Relaxed structures: P63/mmc Pm(0001) on Pnma Ru4Si3(001)

7 cells of Pm(0001) on 4 of Ru4Si3(001), with [1-100] along [1-10]; the film is strained by +3.2% and −1.1% in the plane and −1.1% along its normal. The learned potential PET-MAD placed the film on the substrate, for up to three pairs of terminations. DFT then relaxed up to 6 Å on each side of the interface, with the rest of the substrate held and the rest of the film rigid, and the same atoms of each slab alone.

The interface (Pm28Ru64Si48), relaxed in r2SCAN+rVV10:
140
Lattice="4.0071 5.1723 0 -8.0143 10.3445 0 0 0 40.32" pbc="T T F"
Ru 0.999 1.693 6.834
Si -3.003 4.391 6.807
Si 1.004 4.391 6.807
Ru -3.008 6.865 6.834
Ru 1 6.865 6.834
Si -7.01 9.563 6.807
Si -3.003 9.563 6.807
Ru -3.008 12.037 6.834
Si -1.004 5.992 7.792
Si 3.003 5.992 7.792
Si -5.011 11.164 7.792
Si -1.004 11.164 7.792
Ru -1.001 3.535 7.88
Ru -5.008 8.707 7.88
Ru -1.001 8.707 7.88
Ru -5.008 13.879 7.88
Si 1.002 2.562 9.04
Si -3.005 7.734 9.04
Si 1.002 7.734 9.04
Si -3.005 12.906 9.04
Ru -3.006 5.17 9.156
Ru 1.001 5.17 9.156
Ru -7.014 10.343 9.156
Ru -3.006 10.343 9.156
Ru -1.001 1.77 10.096
Ru -5.008 6.943 10.096
Ru -1.001 6.943 10.096
Ru -5.008 12.115 10.096
Si -1 4.485 10.402
Si 3.007 4.485 10.402
Si -5.008 9.657 10.402
Si -1 9.657 10.402
Ru 1.003 3.389 11.299
Ru -3.004 8.561 11.299
Ru 1.003 8.561 11.299
Ru -3.004 13.733 11.299
Ru -3.005 5.968 11.766
Ru 1.002 5.968 11.766
Ru -7.013 11.141 11.766
Ru -3.005 11.141 11.766
Si -1.002 1.945 12.558
Si -5.009 7.117 12.558
Si -1.002 7.117 12.558
Si -5.009 12.289 12.558
Ru -1.002 4.352 12.995
Ru 3.005 4.352 12.995
Ru -5.009 9.524 12.995
Ru -1.002 9.524 12.995
Ru 1.002 2.539 13.977
Si -3.005 5.148 14.033
Si 1.002 5.148 14.033
Ru -3.005 7.711 13.977
Ru 1.002 7.711 13.977
Si -7.013 10.32 14.033
Si -3.005 10.32 14.033
Ru -3.005 12.883 13.977
Si -1.002 3.367 15.227
Si -5.009 8.54 15.227
Si -1.002 8.54 15.227
Si -5.009 13.712 15.227
Ru -1.002 6.068 15.295
Ru 3.005 6.068 15.295
Ru -5.009 11.241 15.295
Ru -1.002 11.241 15.295
Ru -3.005 4.276 16.311
Ru 1.002 4.276 16.311
Ru -7.013 9.448 16.311
Ru -3.005 9.448 16.311
Si 1.002 1.805 16.38
Si -3.005 6.977 16.38
Si 1.002 6.977 16.38
Si -3.005 12.149 16.38
Si 3.003 5.216 17.544
Ru -0.982 2.619 17.606
Si -1.03 5.197 17.553
Ru -4.99 7.796 17.623
Ru -1.038 7.813 17.638
Si -4.981 10.345 17.566
Si -1.002 10.327 17.584
Ru -5.011 12.947 17.604
Ru 0.97 6.05 18.558
Ru -2.977 11.187 18.596
Ru -3.029 5.94 18.659
Ru -6.989 11.084 18.658
Si 0.995 3.14 19.003
Si -2.99 13.579 19.027
Si 0.975 8.402 19.177
Si -2.989 8.257 19.271
Ru -0.973 4.38 19.805
Ru 2.911 4.377 19.756
Ru -4.893 9.55 19.846
Ru -1.065 9.558 19.918
Ru -1.022 1.802 20.271
Ru -5.098 6.989 20.312
Ru -4.913 12.118 20.278
Ru -0.981 6.976 20.367
Si 1.05 5.734 20.889
Si -2.979 5.864 21.149
Si -2.999 10.776 21.114
Si -7.051 11.181 21.275
Ru 1.04 3.279 21.436
Ru -3.077 14.004 21.397
Ru 1.047 8.725 21.642
Ru -3.049 8.415 21.819
Ru -0.572 5.153 22.444
Ru 2.722 5.203 22.448
Si -0.967 2.654 22.497
Si -5.29 7.846 22.515
Ru -5.03 10.396 22.464
Ru -0.965 10.55 22.533
Si -4.928 13.006 22.461
Si -0.917 7.808 22.574
Pm -2.33 5.377 24.27
Pm -7.3 9.691 24.312
Pm 1.259 6.576 24.441
Pm -3.432 11.318 24.382
Pm 1.129 3.053 24.566
Pm -4.409 7.787 25.206
Pm -1.145 9.134 25.161
Pm -1.021 3.171 27.573
Pm -6.08 11.289 27.629
Pm 2.513 4.693 27.682
Pm -0.431 6.782 27.661
Pm -2.74 12.79 27.713
Pm -3.733 5.413 27.846
Pm -3.264 9.242 27.85
Pm 1.211 3.017 30.632
Pm -1.651 5.234 30.632
Pm 1.783 6.711 30.632
Pm -4.513 7.45 30.632
Pm -1.079 8.928 30.632
Pm -7.376 9.667 30.632
Pm -3.941 11.145 30.632
Pm -0.133 1.253 33.424
Pm 0.44 4.947 33.424
Pm -2.422 7.164 33.424
Pm 1.012 8.642 33.424
Pm -5.285 9.38 33.424
Pm -1.85 10.858 33.424
Pm -4.712 13.075 33.424

The strained slab of P63/mmc Pm(0001) alone (Pm28), relaxed in r2SCAN+rVV10:
28
Lattice="4.0071 5.1723 0 -8.0143 10.3445 0 0 0 22.4" pbc="T T F"
Pm 0.487 3.696 6.937
Pm -2.386 5.899 6.936
Pm -4.679 11.814 6.949
Pm 3.897 5.149 6.967
Pm 1.038 7.357 6.955
Pm -5.248 8.095 6.952
Pm -1.818 9.572 6.954
Pm 1.183 1.659 9.743
Pm -1.679 3.872 9.742
Pm -3.979 9.782 9.749
Pm 1.755 5.34 9.762
Pm -4.537 6.08 9.75
Pm -1.108 7.553 9.761
Pm -3.394 13.471 9.763
Pm 0.419 3.806 12.755
Pm 3.854 5.284 12.755
Pm -2.443 6.023 12.755
Pm 0.992 7.5 12.755
Pm -5.305 8.239 12.755
Pm -1.87 9.717 12.755
Pm -4.733 11.934 12.755
Pm -0.924 2.042 15.547
Pm 2.511 3.519 15.547
Pm -0.352 5.736 15.547
Pm -3.214 7.953 15.547
Pm 0.221 9.431 15.547
Pm -6.076 10.169 15.547
Pm -2.642 11.647 15.547

The interface (Pm28Ru64Si48), relaxed in r2SCAN+rVV10:
140
Lattice="4.0071 5.1723 0 -8.0143 10.3445 0 0 0 40.32" pbc="T T F"
Si 1.004 2.55 6.822
Si -3.004 7.722 6.822
Si 1.004 7.722 6.822
Si -3.004 12.894 6.822
Ru -3.001 5.031 6.921
Ru 1.006 5.031 6.921
Ru -7.008 10.203 6.921
Ru -3.001 10.203 6.921
Ru -0.999 1.786 7.742
Ru -5.006 6.959 7.742
Ru -0.999 6.959 7.742
Ru -5.006 12.131 7.742
Si -0.996 4.556 8.196
Si 3.011 4.556 8.196
Si -5.003 9.728 8.196
Si -0.996 9.728 8.196
Ru 1.004 3.359 9.071
Ru -3.003 8.531 9.071
Ru 1.004 8.531 9.071
Ru -3.003 13.703 9.071
Ru -3.004 5.948 9.49
Ru 1.003 5.948 9.49
Ru -7.011 11.12 9.49
Ru -3.004 11.12 9.49
Si -0.999 1.975 10.197
Si -5.006 7.147 10.197
Si -0.999 7.147 10.197
Si -5.006 12.319 10.197
Ru -1.002 4.358 10.7
Ru 3.006 4.358 10.7
Ru -5.009 9.53 10.7
Ru -1.001 9.53 10.7
Ru 1.002 2.539 11.689
Si -3.005 5.148 11.746
Si 1.002 5.148 11.746
Ru -3.005 7.711 11.689
Ru 1.002 7.711 11.689
Si -7.013 10.32 11.746
Si -3.005 10.32 11.746
Ru -3.005 12.883 11.689
Si -1.002 3.367 12.939
Si -5.009 8.54 12.939
Si -1.002 8.54 12.939
Si -5.009 13.712 12.939
Ru -1.002 6.068 13.008
Ru 3.005 6.068 13.008
Ru -5.009 11.241 13.008
Ru -1.002 11.241 13.008
Ru -3.005 4.276 14.024
Ru 1.002 4.276 14.024
Ru -7.013 9.448 14.024
Ru -3.005 9.448 14.024
Si 1.002 1.805 14.093
Si -3.005 6.977 14.093
Si 1.002 6.977 14.093
Si -3.005 12.149 14.093
Ru -1.002 2.633 15.342
Si -1.002 5.197 15.286
Si 3.005 5.197 15.286
Ru -5.009 7.806 15.342
Ru -1.002 7.806 15.342
Si -5.009 10.369 15.286
Si -1.002 10.369 15.286
Ru -5.009 12.978 15.342
Ru -3.005 5.992 16.324
Ru 1.002 5.992 16.324
Ru -7.013 11.165 16.324
Ru -3.005 11.165 16.324
Si 1.002 3.228 16.762
Si -3.005 8.4 16.762
Si 1.002 8.4 16.762
Si -3.005 13.572 16.762
Ru -1.002 4.376 17.553
Ru 3.005 4.376 17.553
Ru -5.009 9.548 17.553
Ru -1.002 9.548 17.553
Ru -0.999 1.796 18.025
Ru -5.003 6.945 18.021
Ru -1.003 6.951 18.009
Ru -5.019 12.126 18.01
Si -7.013 11.005 18.849
Si -3.008 5.871 18.91
Si 0.995 5.898 18.918
Si -2.998 11.027 18.907
Ru 1 3.475 19.245
Ru 1.004 8.618 19.22
Ru -2.999 13.739 19.206
Ru -3.014 8.581 19.267
Ru 3.032 5.212 20.187
Si -0.989 7.762 20.241
Ru -1.002 10.34 20.243
Ru -5.032 10.358 20.193
Si -5.005 12.983 20.227
Si -1.003 2.667 20.281
Ru -1.011 5.215 20.255
Si -5.023 7.751 20.278
Ru 1.023 1.762 21.435
Ru 1.055 6.838 21.436
Si -7 9.608 21.402
Ru -3.054 11.947 21.424
Ru -3.03 6.816 21.488
Si -3.012 4.345 21.553
Si 1.021 4.402 21.635
Si -3.048 9.504 21.625
Si 3.129 6.035 22.483
Ru -5.13 8.636 22.543
Ru -0.985 8.551 22.536
Si -5.089 11.163 22.526
Si -1.057 11.186 22.532
Ru -4.894 13.857 22.514
Si -0.985 6.034 22.589
Ru -1.032 3.534 22.654
Pm 1.288 2.659 24.417
Pm -3.303 7.565 24.398
Pm -7.082 9.712 24.482
Pm 1.33 6.479 24.559
Pm -3.141 11.383 24.595
Pm -0.34 9.414 24.962
Pm -1.215 4.582 25.415
Pm -4.889 9.208 27.474
Pm 0.195 1.04 27.679
Pm -2.096 6.956 27.759
Pm -1.5 10.732 27.832
Pm -4.312 12.865 27.787
Pm 0.966 4.549 27.878
Pm 1.249 8.18 27.87
Pm -0.364 3.118 30.695
Pm 3.071 4.596 30.695
Pm -3.226 5.335 30.695
Pm 0.208 6.813 30.695
Pm -2.654 9.029 30.695
Pm -5.516 11.246 30.695
Pm -2.081 12.724 30.695
Pm 0.407 1.188 33.487
Pm -2.455 3.405 33.487
Pm 0.98 4.882 33.487
Pm -1.883 7.099 33.487
Pm -4.745 9.316 33.487
Pm -1.31 10.794 33.487
Pm -4.173 13.01 33.487

The interface (Pm28Ru64Si48), relaxed in r2SCAN+rVV10:
140
Lattice="4.0071 5.1723 0 -8.0143 10.3445 0 0 0 40.32" pbc="T T F"
Ru -0.998 2.197 6.891
Ru -5.005 7.369 6.891
Ru -0.998 7.369 6.891
Ru -5.005 12.541 6.891
Si -1.001 4.886 6.976
Si 3.006 4.886 6.976
Si -5.008 10.058 6.976
Si -1.001 10.058 6.976
Ru 1.008 3.312 7.678
Ru -2.999 8.485 7.678
Ru 1.008 8.485 7.678
Ru -2.999 13.657 7.678
Ru -3.005 5.832 8.114
Ru 1.002 5.832 8.114
Ru -7.012 11.005 8.114
Ru -3.005 11.005 8.114
Si -1 1.732 9.168
Si -5.007 6.904 9.168
Si -1 6.904 9.168
Si -5.007 12.076 9.168
Ru -1 4.321 9.399
Ru 3.007 4.321 9.399
Ru -5.007 9.493 9.399
Ru -1 9.493 9.399
Ru 1.002 2.518 10.316
Ru -3.005 7.69 10.316
Ru 1.002 7.69 10.316
Ru -3.005 12.862 10.316
Si -3.004 5.127 10.418
Si 1.003 5.127 10.418
Si -7.011 10.299 10.418
Si -3.004 10.299 10.418
Si -1.002 3.367 11.602
Si -5.009 8.54 11.602
Si -1.002 8.54 11.602
Si -5.009 13.712 11.602
Ru -1.002 6.068 11.671
Ru 3.005 6.068 11.671
Ru -5.009 11.241 11.671
Ru -1.002 11.241 11.671
Ru -3.005 4.276 12.687
Ru 1.002 4.276 12.687
Ru -7.013 9.448 12.687
Ru -3.005 9.448 12.687
Si 1.002 1.805 12.756
Si -3.005 6.977 12.756
Si 1.002 6.977 12.756
Si -3.005 12.149 12.756
Si -1.002 5.197 13.949
Si 3.005 5.197 13.949
Si -5.009 10.369 13.949
Si -1.002 10.369 13.949
Ru -1.002 2.633 14.006
Ru -5.009 7.806 14.006
Ru -1.002 7.806 14.006
Ru -5.009 12.978 14.006
Ru -3.005 5.992 14.987
Ru 1.002 5.992 14.987
Ru -7.013 11.165 14.987
Ru -3.005 11.165 14.987
Si 1.002 3.228 15.425
Si -3.005 8.4 15.425
Si 1.002 8.4 15.425
Si -3.005 13.572 15.425
Ru -1.002 4.376 16.216
Ru 3.005 4.376 16.216
Ru -5.009 9.548 16.216
Ru -1.002 9.548 16.216
Ru -1.002 1.79 16.697
Ru -5.009 6.962 16.697
Ru -1.002 6.962 16.697
Ru -5.009 12.134 16.697
Si -3.001 5.816 17.513
Si 1.007 5.833 17.499
Si -7.018 10.995 17.483
Si -3.003 11.024 17.518
Ru 0.997 3.428 17.906
Ru -3.009 8.609 17.864
Ru 1.013 8.57 17.925
Ru -3.009 13.751 17.895
Ru -0.962 5.21 18.942
Ru 3.02 5.225 18.893
Si -5.005 7.782 18.936
Si -0.995 7.752 18.942
Ru -5.044 10.389 18.906
Ru -1.003 10.372 18.926
Si -1.003 2.613 18.997
Si -5.025 12.976 18.952
Si -2.977 4.38 20.1
Ru -3.001 6.881 20.073
Si -3.006 9.525 20.065
Si -7.018 9.619 20.1
Ru -3.041 12.033 20.134
Ru 0.985 1.778 20.202
Si 1.021 4.399 20.167
Ru 1.066 6.847 20.262
Ru -5.05 8.579 21.209
Ru -0.971 8.562 21.225
Ru -4.958 13.861 21.249
Ru -1.008 3.496 21.341
Si -4.991 11.216 21.279
Si -0.982 6.05 21.435
Si -1.103 11.246 21.372
Si 3.022 6.084 21.599
Ru -3.129 5.253 22.348
Si -2.996 7.719 22.298
Si 1.123 2.611 22.44
Ru -3.061 10.228 22.372
Si -3.039 12.889 22.394
Si 1.014 7.782 22.496
Ru -6.897 10.418 22.451
Ru 1.002 5.162 22.578
Pm -1.221 9.035 24.3
Pm -1.69 4.913 24.438
Pm -5.009 7.523 24.401
Pm -4.638 11.161 24.42
Pm -4.466 14.588 24.395
Pm 0.477 2.666 25.197
Pm 1.189 6.414 25.158
Pm -2.919 7.125 27.54
Pm -5.849 9.37 27.607
Pm -2.377 10.809 27.597
Pm 0.458 8.644 27.7
Pm -5.194 12.991 27.723
Pm -0.686 1.048 27.823
Pm -0.203 4.816 27.844
Pm 0.593 2.846 30.62
Pm -2.27 5.063 30.62
Pm 1.165 6.54 30.62
Pm -5.132 7.279 30.62
Pm -1.697 8.757 30.62
Pm -4.559 10.974 30.62
Pm -3.987 14.668 30.62
Pm -1.499 3.132 33.413
Pm 1.936 4.61 33.413
Pm -0.926 6.827 33.413
Pm -3.788 9.044 33.413
Pm -0.354 10.521 33.413
Pm -6.651 11.26 33.413
Pm -3.216 12.738 33.413
